Relaxed point defects in KNaSn2O3 (P213)

Each is one defect in a periodic cell, named by the atoms that it adds and removes. Nearby atoms may have rearranged, and its site needn't be the most stable one. Unless it was free, the lattice is the bulk crystal's, which may come from another functional.

Na in place of one O atom (K8Na9O23Sn16, charge +2, atomic moments summing to 0.5 μB), loosely relaxed in r2SCAN+rVV10:
56
Lattice="8.0083 8.0083 0 8.0083 0 -8.0083 0 8.0083 -8.0083" pbc="T T T"
O 7.628 8.306 -14.053
K 9.973 9.978 -14.12
K 14.079 13.972 -13.997
O 11.443 13.982 -12.476
Sn 11.84 11.948 -12.065
Sn 11.97 8.022 -12.002
Sn 7.916 8.137 -11.993
O 13.888 11.98 -12.047
Sn 15.943 12.052 -12.019
O 7.925 6.088 -11.889
O 9.952 8.365 -11.861
Na 5.862 5.8 -10.172
K 10.061 6.085 -10.124
K 5.966 10.006 -10.05
O 4.291 7.668 -10.015
Na 10.16 9.932 -9.962
O 11.648 11.894 -10.014
K 10.032 14.073 -9.996
O 12.186 7.881 -9.944
K 13.812 10.204 -9.857
O 8.344 10.03 -8.391
O 6.115 12.272 -8.406
O 8.261 2.16 -8.301
Sn 4.148 11.847 -8.198
Sn 8.039 4.205 -8.091
O 5.993 4.265 -8.089
Sn 8.139 12.088 -8.126
Sn 8.074 0.128 -8.035
Sn 3.938 4.038 -7.956
Sn 4.109 7.836 -7.948
Sn 12.065 7.953 -7.885
Sn 8.02 8.058 -7.944
O 4.352 9.876 -7.761
O 2.05 7.738 -7.746
O 12.095 9.994 -7.69
O 9.999 7.563 -7.488
Na 10.551 5.465 -6.585
Na 6.04 2.132 -6.181
Na 6.058 10.384 -6.107
O 8.059 11.996 -6.065
O 8.456 4.513 -6.026
K 9.89 9.971 -6.012
K 6.003 5.991 -5.918
Na 1.835 6.173 -5.828
Na 9.242 6.709 -5.241
O 5.96 3.723 -4.352
O 3.803 5.971 -4.253
Sn 3.9 3.905 -4.224
Sn 7.948 4.096 -4.031
Sn 11.846 7.976 -3.977
O 9.77 8.35 -3.654
O 7.646 6.177 -3.649
Sn 7.737 8.207 -3.399
O 3.718 3.722 -2.175
Na 5.657 5.804 -2.215
Na 2.063 2.051 -1.928

Na in place of one Sn atom (K8Na9O24Sn15, charge -1), loosely relaxed in r2SCAN+rVV10:
56
Lattice="8.0083 8.0083 0 8.0083 0 -8.0083 0 8.0083 -8.0083" pbc="T T T"
Sn 8.038 8.034 -16.005
K 9.968 9.966 -14.064
O 7.693 8.267 -13.972
K 14.011 13.876 -13.886
O 11.623 14.104 -12.486
O 14.107 11.566 -12.373
Sn 11.979 7.985 -11.99
Na 12.038 12.05 -11.953
Sn 7.898 8.115 -11.914
O 9.957 8.329 -11.781
O 7.755 6.073 -11.717
Na 5.898 5.89 -10.143
K 10.062 6.067 -10.098
K 10.138 14.015 -10.147
O 4.324 7.747 -9.969
O 12.34 7.768 -9.975
K 5.915 10.061 -9.955
K 13.874 10.144 -10.011
O 11.531 11.642 -9.882
Na 10.104 9.845 -9.835
O 8.277 2.053 -8.33
O 6.057 4.309 -8.291
O 8.194 10.064 -8.296
O 6.046 12.328 -8.261
Sn 8.093 4.105 -8.131
Sn 8.107 12.14 -8.148
Sn 8.029 8.028 -8.001
Sn 12.026 11.927 -7.974
Sn 4.04 11.973 -8.008
Sn 4.103 7.873 -7.924
Sn 12.139 7.861 -7.905
O 10.065 7.753 -7.837
O 2.052 7.708 -7.748
O 4.255 9.938 -7.69
O 12.329 9.886 -7.596
O 8.32 4.226 -6.066
K 9.944 9.942 -6.075
Na 6.156 10.087 -6.137
O 8.42 12.302 -6.119
Na 6.086 2.069 -6.033
O 7.735 8.185 -5.957
K 6.066 5.917 -5.95
Na 1.936 6.096 -5.926
Na 9.856 6.162 -5.946
O 3.776 5.957 -4.285
O 5.966 3.713 -4.207
Sn 3.895 3.89 -4.102
Sn 8.019 12.017 -4.083
Sn 7.994 4.044 -4.03
Sn 11.929 8.01 -4.016
Sn 7.885 8.129 -3.874
O 7.755 6.065 -3.69
O 9.908 8.422 -3.693
Na 5.877 5.878 -2.127
O 3.696 3.808 -2.027
Na 2.085 1.956 -1.916

Sn in place of one O atom (K8Na8O23Sn17, charge +2), loosely relaxed in r2SCAN+rVV10:
56
Lattice="8.0083 8.0083 0 8.0083 0 -8.0083 0 8.0083 -8.0083" pbc="T T T"
K 10.062 10.01 -14.097
O 7.78 8.383 -14.032
K 14.184 14.231 -13.879
O 11.539 13.916 -12.303
Sn 8.072 4.118 -11.983
O 8.204 6.158 -11.985
Sn 8.119 8.207 -11.958
Sn 8.032 11.915 -12.046
Sn 11.941 11.935 -12
O 10.168 8.42 -11.868
O 14.005 12.253 -11.881
Sn 11.937 15.872 -11.857
K 10.189 6.08 -10.194
Na 5.92 5.715 -10.062
O 12.342 7.799 -9.99
K 5.9 10.035 -10.03
K 13.973 10.093 -9.95
O 11.68 11.73 -9.988
O 4.433 7.502 -9.87
Na 10.501 9.705 -9.914
K 10.086 13.913 -9.91
O 8.348 2.032 -8.436
Sn 8.091 7.727 -8.368
O 3.731 10.023 -8.28
O 6.089 4.137 -8.181
O 6.033 12.278 -8.152
Sn 8.153 4.069 -8.12
Sn 8.046 11.859 -8.092
Sn 0.224 8.055 -7.991
Sn 12.046 11.909 -7.963
Sn 12.136 7.833 -7.929
Sn 4.135 8.083 -7.944
O 7.708 9.763 -7.865
O 10.058 7.704 -7.781
O 12.18 9.879 -7.705
O 2.209 7.539 -7.608
Na 6.165 2.101 -6.19
O 8.385 4.17 -6.065
Sn 6.516 8.797 -6.147
O 8.19 12.162 -6.063
K 6.065 5.644 -5.961
Na 9.933 5.976 -5.978
K 9.902 9.803 -6.003
Na 5.962 11.488 -6.02
Na 1.857 6.063 -5.814
O 3.802 5.892 -4.452
O 5.999 3.595 -4.278
Sn 3.939 3.851 -4.187
Sn 4.124 7.877 -4.042
O 7.773 5.945 -3.636
O 9.937 8.311 -3.551
Sn 7.94 7.952 -3.465
O 3.896 4.087 -2.155
Na 5.786 5.668 -2.177
Na 2.131 2.113 -1.975
Sn 3.954 4.055 -0.132

Sn in place of one O atom (K8Na8O23Sn17, charge +4), loosely relaxed in r2SCAN+rVV10:
56
Lattice="8.0083 8.0083 0 8.0083 0 -8.0083 0 8.0083 -8.0083" pbc="T T T"
Sn 8.102 8.135 -15.916
K 10.091 9.97 -14.067
O 7.741 8.425 -13.876
K 14.125 14.265 -13.879
O 11.685 13.921 -12.302
Sn 8.098 4.122 -11.984
Sn 8.018 11.876 -12.006
Sn 11.976 11.915 -11.993
Sn 8.152 8.177 -11.87
O 10.168 8.376 -11.859
O 14.045 12.091 -11.928
Sn 11.904 15.921 -11.932
O 8.057 6.155 -11.774
Na 5.898 5.719 -10.186
K 10.26 5.982 -10.135
O 12.503 7.796 -10.025
Na 10.481 9.85 -10.005
K 5.838 9.987 -10.039
O 11.739 11.796 -9.977
K 10.041 13.901 -9.994
O 4.323 7.615 -9.912
K 14.035 10.13 -9.911
Sn 8.063 7.938 -8.681
O 8.443 2.078 -8.383
O 9.998 8.212 -8.346
O 6.131 4.242 -8.188
O 6.004 12.417 -8.169
Sn 8.179 4.119 -8.065
Sn 4.008 11.9 -8.079
Sn 8.017 11.933 -8.115
Sn 4.107 3.955 -7.96
Sn 12.047 7.93 -8.011
Sn 4.031 7.672 -7.945
O 7.542 9.85 -7.835
O 2.07 7.575 -7.656
O 12.323 9.931 -7.675
O 4.534 9.803 -7.546
Sn 6.157 8.759 -6.494
Na 6.117 2.116 -6.103
K 9.865 9.862 -6.095
O 8.194 12.23 -6.069
O 8.391 4.151 -6.005
Na 6.026 11.505 -6.05
K 6.12 5.668 -5.885
Na 10.004 5.813 -5.85
Na 1.897 6.013 -5.823
O 3.878 5.857 -4.286
O 5.988 3.576 -4.213
Sn 3.941 3.79 -4.161
Sn 4.123 7.88 -4.029
O 9.871 8.25 -3.705
O 7.765 5.933 -3.65
Sn 7.886 7.93 -3.522
Na 5.801 5.704 -2.175
Na 1.975 2.063 -2.113
O 3.732 3.644 -2.07

Sn in place of one O atom (K8Na8O23Sn17, charge -2), loosely relaxed in r2SCAN+rVV10:
56
Lattice="8.0083 8.0083 0 8.0083 0 -8.0083 0 8.0083 -8.0083" pbc="T T T"
K 9.866 9.914 -14.069
O 7.717 8.256 -13.919
K 14.104 14.077 -13.921
O 11.684 13.977 -12.3
Sn 11.873 11.941 -12.128
O 13.926 12.028 -12.12
Sn 8.042 11.883 -12.014
O 7.91 6.05 -11.83
Sn 4.087 7.953 -11.839
Sn 7.88 8.132 -11.814
O 9.929 8.276 -11.801
Na 6.058 5.87 -10.19
K 10.091 6.082 -10.172
O 12.402 7.786 -10.109
K 13.98 10.067 -10.081
O 11.654 11.656 -10.098
Na 10.227 9.774 -10.021
K 5.921 10.054 -9.85
K 10.244 14.03 -9.929
O 4.474 7.667 -9.812
O 8.48 10.149 -8.561
O 6.074 4.3 -8.395
O 8.162 2.052 -8.293
Sn 8.124 8.064 -8.281
O 6.012 12.245 -8.191
Sn 8.135 12.154 -8.17
Sn 8.129 4.09 -8.141
Sn 11.926 4.071 -8.11
Sn 12.079 11.879 -8.089
Sn 12.213 7.828 -8.043
Sn 15.954 7.998 -8.014
O 10.169 7.703 -7.876
O 1.983 7.758 -7.87
O 3.964 10.034 -7.826
Sn 4.101 7.944 -7.728
O 12.399 9.881 -7.732
Na 5.859 10.991 -6.253
Na 6.168 2.004 -6.06
O 8.26 4.192 -6.064
K 10.006 9.867 -6.096
O 8.295 12.309 -6.113
K 5.938 5.587 -6.003
Na 9.756 6.199 -5.856
Sn 6.987 8.532 -5.772
Na 1.655 6.327 -5.749
O 3.748 5.87 -4.351
Sn 4 7.943 -4.177
O 5.963 3.679 -4.122
Sn 3.881 3.825 -4.136
Sn 8.009 11.981 -4.086
O 10.135 8.377 -3.549
O 8.032 5.825 -3.434
Sn 8.083 7.954 -3.402
Na 5.911 5.819 -2.234
O 3.654 3.793 -2.101
Na 2.21 1.733 -1.611

Sn in place of one O atom (K8Na8O23Sn17, charge +3, atomic moments summing to 0.6 μB), loosely relaxed in r2SCAN+rVV10:
56
Lattice="8.0083 8.0083 0 8.0083 0 -8.0083 0 8.0083 -8.0083" pbc="T T T"
Sn 8.126 8.126 -15.979
K 10.092 9.953 -14.082
O 7.758 8.398 -13.962
K 14.145 14.283 -13.873
O 11.634 13.904 -12.303
Sn 8.081 4.122 -11.986
Sn 8.018 11.896 -12.009
Sn 11.959 11.906 -11.973
Sn 11.896 15.91 -11.954
Sn 8.129 8.194 -11.91
O 10.162 8.355 -11.862
O 14.023 12.164 -11.89
O 8.095 6.157 -11.839
Na 5.9 5.76 -10.158
K 10.242 5.985 -10.142
O 12.46 7.778 -10
Na 10.471 9.754 -9.958
K 5.875 9.97 -10.046
O 11.69 11.749 -9.963
K 10.053 13.922 -9.983
O 4.321 7.645 -9.946
K 14.009 10.121 -9.918
Sn 8.053 7.865 -8.578
O 8.436 2.089 -8.419
O 6.113 4.231 -8.2
O 10.011 8.113 -8.223
O 6.001 12.424 -8.183
Sn 8.165 4.119 -8.081
Sn 4.012 11.861 -8.084
Sn 8.017 11.95 -8.119
Sn 4.088 3.921 -7.951
Sn 12.071 7.889 -7.972
Sn 4.076 7.709 -7.949
O 7.617 9.858 -7.891
O 2.09 7.61 -7.677
O 12.337 9.899 -7.671
O 4.572 9.798 -7.561
Sn 6.318 8.894 -6.361
Na 6.147 2.108 -6.108
K 9.857 9.865 -6.09
O 8.181 12.236 -6.073
O 8.376 4.137 -6.02
Na 5.981 11.591 -6.027
K 6.094 5.689 -5.907
Na 9.95 5.852 -5.847
Na 1.863 6.073 -5.803
O 3.857 5.831 -4.281
O 5.991 3.584 -4.22
Sn 3.936 3.77 -4.165
Sn 4.125 7.859 -4.024
O 7.761 5.957 -3.677
O 9.866 8.26 -3.725
Sn 7.876 7.958 -3.522
Na 5.787 5.708 -2.188
Na 2.007 2.033 -2.112
O 3.735 3.633 -2.076

Sn in place of one O atom (K8Na8O23Sn17, charge +1, atomic moments summing to 0.6 μB), relaxed in r2SCAN+rVV10:
56
Lattice="8.0083 8.0083 0 8.0083 0 -8.0083 0 8.0083 -8.0083" pbc="T T T"
Sn 8.066 8.063 -15.987
K 10.021 9.979 -14.119
O 7.743 8.403 -13.965
K 14.188 14.218 -13.859
O 11.54 13.905 -12.334
Sn 8.079 4.122 -11.973
O 8.199 6.165 -11.976
Sn 11.93 11.93 -12.003
Sn 8.024 11.951 -12.049
Sn 8.122 8.219 -11.906
O 10.181 8.415 -11.881
O 14.001 12.249 -11.871
Sn 11.962 15.871 -11.896
K 10.211 6.058 -10.19
Na 5.893 5.73 -10.054
O 12.345 7.793 -9.99
K 5.908 10.002 -9.97
O 11.66 11.748 -9.989
K 10.048 13.955 -9.962
O 4.412 7.525 -9.916
Na 10.498 9.682 -9.885
K 13.968 10.096 -9.949
O 8.299 2.057 -8.398
Sn 8.119 7.731 -8.416
O 6.061 4.166 -8.178
O 3.78 9.949 -8.207
Sn 8.129 4.087 -8.123
Sn 8.077 11.918 -8.089
O 6.034 12.233 -8.139
Sn 12.025 11.917 -7.962
Sn 12.158 7.818 -7.93
Sn 4.059 7.939 -7.919
O 7.947 9.817 -7.901
O 10.087 7.65 -7.806
O 2.035 7.555 -7.728
O 12.182 9.876 -7.737
Na 6.151 2.11 -6.161
Sn 6.714 8.823 -6.196
O 8.375 4.192 -6.071
O 8.191 12.186 -6.052
K 6.049 5.704 -5.966
Na 9.899 6.018 -5.977
K 9.967 9.802 -6.01
Na 5.963 11.458 -6.005
Na 1.833 6.129 -5.823
O 3.799 5.887 -4.423
O 5.998 3.605 -4.273
Sn 3.943 3.844 -4.174
Sn 4.144 7.886 -4.051
O 7.76 5.974 -3.662
O 9.981 8.33 -3.594
Sn 7.957 8.014 -3.54
Na 5.809 5.695 -2.152
O 3.899 4.032 -2.138
Na 2.134 1.966 -1.875
Sn 3.955 3.986 -0.113

Sn in place of one O atom (K8Na8O23Sn17, charge -1, atomic moments summing to 0.6 μB), loosely relaxed in r2SCAN+rVV10:
56
Lattice="8.0083 8.0083 0 8.0083 0 -8.0083 0 8.0083 -8.0083" pbc="T T T"
K 9.907 9.925 -14.068
O 7.744 8.269 -13.907
K 14.118 14.086 -13.923
O 11.648 13.967 -12.318
Sn 11.88 11.942 -12.101
O 13.936 12.068 -12.072
Sn 8.03 11.901 -12.018
O 7.963 6.058 -11.85
Sn 4.052 7.945 -11.891
Sn 7.934 8.135 -11.825
O 9.994 8.297 -11.786
Na 6.023 5.833 -10.202
K 10.105 6.051 -10.159
O 12.428 7.734 -10.055
O 11.661 11.695 -10.072
Na 10.223 9.825 -9.984
K 13.974 10.079 -10.03
O 4.453 7.67 -9.872
K 5.916 10.05 -9.887
K 10.208 14.013 -9.944
O 8.454 10.106 -8.527
O 8.195 2.05 -8.28
O 6.075 4.291 -8.333
Sn 8.113 8.025 -8.314
Sn 8.112 12.119 -8.166
O 6.001 12.236 -8.19
Sn 8.132 4.091 -8.126
Sn 11.916 4.054 -8.127
Sn 12.073 11.903 -8.057
Sn 12.188 7.83 -7.995
Sn 15.988 8.004 -7.989
O 10.138 7.689 -7.879
O 3.947 10.018 -7.87
O 2.018 7.716 -7.83
Sn 4.106 7.936 -7.807
O 12.355 9.889 -7.734
Na 5.819 11.06 -6.235
Na 6.162 2.018 -6.087
O 8.293 4.212 -6.054
K 10.006 9.87 -6.115
O 8.256 12.241 -6.108
K 5.994 5.665 -5.977
Na 9.775 6.174 -5.888
Na 1.693 6.26 -5.777
Sn 7.001 8.608 -5.845
O 3.756 5.88 -4.367
O 5.968 3.662 -4.176
Sn 3.894 3.827 -4.167
Sn 4.015 7.929 -4.088
Sn 8.009 11.999 -4.063
O 10.101 8.379 -3.587
O 7.925 5.853 -3.448
Sn 8.076 7.946 -3.367
Na 5.874 5.757 -2.178
O 3.69 3.811 -2.128
Na 2.207 1.781 -1.66

Sn in place of one K atom (K7Na8O24Sn17, charge +1), loosely relaxed in r2SCAN+rVV10:
56
Lattice="8.0083 8.0083 0 8.0083 0 -8.0083 0 8.0083 -8.0083" pbc="T T T"
Sn 9.77 9.754 -14.297
O 7.818 8.436 -13.986
K 14.061 13.938 -13.941
O 13.962 11.706 -12.27
O 11.763 13.937 -12.322
Sn 11.895 11.864 -12.153
Sn 11.976 7.998 -12.017
Sn 15.976 12.05 -12.038
Sn 11.979 15.968 -11.997
Sn 7.886 8.139 -11.864
O 7.747 6.092 -11.763
O 9.933 8.254 -11.806
Na 5.833 5.841 -10.19
K 10.086 6.087 -10.09
O 11.698 11.752 -10.074
K 10.089 14.045 -10.102
O 12.32 7.814 -9.987
K 13.938 10.079 -9.98
O 4.261 7.768 -9.949
Na 10.13 9.902 -9.932
K 5.931 10.087 -9.93
O 6.08 4.251 -8.277
O 8.283 10.083 -8.338
O 8.482 2.047 -8.185
O 6.04 12.267 -8.189
Sn 8.123 4.167 -8.15
Sn 8.096 12.131 -8.097
Sn 8.058 8.062 -7.968
Sn 4.008 11.994 -8.006
Sn 12.052 11.972 -8.047
Sn 4.157 7.878 -7.902
Sn 12.125 7.905 -7.927
O 10.076 7.705 -7.753
O 4.141 9.936 -7.706
O 12.287 9.955 -7.686
O 2.05 7.833 -7.538
Na 6.098 2.192 -6.101
O 8.298 4.228 -6.099
K 9.962 9.957 -6.065
Na 6.095 10.145 -6.111
O 8.346 12.253 -6.049
K 6.091 5.938 -5.936
Na 9.911 6.103 -5.896
O 7.684 8.285 -5.941
Na 1.901 6.091 -5.788
O 3.815 5.95 -4.3
O 5.978 3.719 -4.209
Sn 3.922 3.892 -4.112
Sn 8.011 4.022 -4.048
Sn 7.926 8.114 -3.888
O 9.97 8.326 -3.756
O 7.812 6.058 -3.716
Na 5.809 5.802 -2.207
O 3.72 3.808 -2.044
Na 2.209 1.919 -1.938
Sn 8.017 7.998 -0.022

Sn in place of one Na atom (K8Na7O24Sn17, charge +1), loosely relaxed in r2SCAN+rVV10:
56
Lattice="8.0083 8.0083 0 8.0083 0 -8.0083 0 8.0083 -8.0083" pbc="T T T"
Sn 8.103 8.125 -15.959
K 14.158 14.064 -14.12
O 7.702 8.319 -13.92
K 9.982 10.007 -13.949
O 13.99 11.549 -12.555
Sn 12.082 12.063 -12.114
O 12.551 14.144 -11.976
Sn 11.892 7.906 -11.928
Sn 7.85 8.129 -11.89
O 7.565 6.016 -11.7
O 9.869 8.246 -11.665
Sn 5.831 6.089 -10.213
K 9.92 5.971 -10.056
O 12.554 12.29 -10.08
K 10.106 14.115 -10.089
O 12.326 7.534 -9.958
O 3.875 8.223 -10.035
K 13.986 9.941 -9.996
K 5.869 10.138 -9.908
Na 9.768 9.74 -9.84
O 11.526 10.017 -8.464
O 8.488 2.101 -8.31
O 6.049 12.377 -8.252
O 7.997 10.055 -8.19
Sn 12.044 11.932 -8.057
Sn 8.093 12.116 -8.15
Sn 7.86 4.022 -7.99
Sn 12.045 4.08 -7.967
Sn 4.077 8 -7.958
Sn 7.895 7.988 -8.001
Sn 11.943 8.053 -8.009
O 9.926 7.64 -7.92
O 2.077 7.682 -7.653
O 4.139 10.052 -7.652
O 5.948 3.443 -7.574
Na 6.166 10.073 -6.304
K 9.851 9.917 -6.173
Na 9.703 6.156 -6.082
O 8.387 12.327 -6.106
O 8.344 4.24 -5.988
Na 1.972 6.038 -5.997
O 7.594 8.132 -5.967
K 5.965 5.905 -5.903
Na 6.149 2.084 -5.807
O 3.646 5.905 -4.365
O 10.032 7.666 -4.371
Sn 3.964 0.151 -4.102
O 5.906 3.753 -4.094
Sn 7.951 11.982 -4.137
Sn 3.845 3.881 -4.045
Sn 7.945 4.061 -3.97
Sn 8.046 8.044 -3.961
O 7.653 6.06 -3.627
Na 5.821 5.784 -2.151
O 3.657 3.88 -1.983
Na 2.307 1.994 -1.638
